Relaxed structures: F-43m ZnS(110) on P3121 Te(10-10)

4 cells of ZnS(110) on 3 of Te(10-10), with [1-10] along [1-21-3]; the film is strained by +1.9% and −4.0% in the plane and +0.8% along its normal. The learned potential PET-MAD placed the film on the substrate, for up to three pairs of terminations. DFT then relaxed up to 6 Å on each side of the interface, with the rest of the substrate held and the rest of the film rigid, and the same atoms of each slab alone.

The strained slab of F-43m ZnS(110) alone (40 S and 40 Zn atoms), relaxed in r2SCAN+rVV10:
80
Lattice="4.4666 5.9503 0 -8.9331 5.9503 0 0 0 30.72" pbc="T T F"
S -0.652 1.765 6.615
S -5.119 4.738 6.615
S 1.582 4.739 6.619
S -2.885 7.713 6.616
Zn 1.333 2.602 7.202
Zn -3.134 5.575 7.202
Zn 3.565 5.577 7.202
Zn -0.9 8.55 7.201
Zn -1.674 2.401 8.581
Zn -6.14 5.375 8.581
Zn 0.559 5.376 8.582
Zn -3.907 8.35 8.581
S -1.677 4.696 8.697
S -6.143 7.672 8.697
S 0.556 7.671 8.696
S -3.91 10.646 8.697
S -0.584 1.726 10.562
Zn 1.647 2.401 10.608
S -5.05 4.701 10.562
S 1.65 4.7 10.562
Zn -2.82 5.376 10.608
Zn 3.88 5.376 10.608
S -2.817 7.676 10.562
Zn -0.587 8.351 10.608
Zn -1.691 2.396 12.494
S -1.682 4.689 12.493
Zn -6.158 5.372 12.494
Zn 0.542 5.372 12.494
S -6.149 7.664 12.493
S 0.551 7.664 12.493
Zn -3.924 8.347 12.494
S -3.915 10.639 12.493
S -0.565 1.714 14.406
Zn 1.659 2.396 14.407
S -5.032 4.689 14.406
S 1.668 4.689 14.406
Zn -2.808 5.372 14.407
Zn 3.892 5.372 14.407
S -2.799 7.664 14.406
Zn -0.574 8.347 14.407
Zn -1.691 2.396 16.32
S -1.682 4.689 16.319
Zn -6.158 5.372 16.32
Zn 0.542 5.372 16.32
S -6.149 7.664 16.319
S 0.551 7.664 16.319
Zn -3.924 8.347 16.32
S -3.915 10.639 16.319
S -0.565 1.714 18.233
Zn 1.659 2.396 18.233
S -5.032 4.689 18.233
S 1.668 4.689 18.233
Zn -2.808 5.372 18.233
Zn 3.892 5.372 18.233
S -2.799 7.664 18.233
Zn -0.574 8.347 18.233
Zn -1.704 2.394 20.115
Zn -6.171 5.369 20.115
Zn 0.529 5.369 20.115
Zn -3.938 8.345 20.115
S -1.7 4.694 20.165
S -6.166 7.669 20.165
S 0.533 7.669 20.165
S -3.933 10.645 20.165
S -0.565 1.711 22.029
S -5.031 4.686 22.029
S 1.669 4.686 22.029
S -2.798 7.661 22.029
Zn 1.67 2.39 22.143
Zn -2.797 5.365 22.143
Zn 3.903 5.365 22.143
Zn -0.564 8.341 22.143
Zn -2.021 2.588 23.521
Zn -6.488 5.563 23.521
Zn 0.212 5.563 23.521
Zn -4.254 8.538 23.521
S -1.774 4.727 24.105
S -6.241 7.702 24.105
S 0.459 7.702 24.105
S -4.007 10.677 24.105
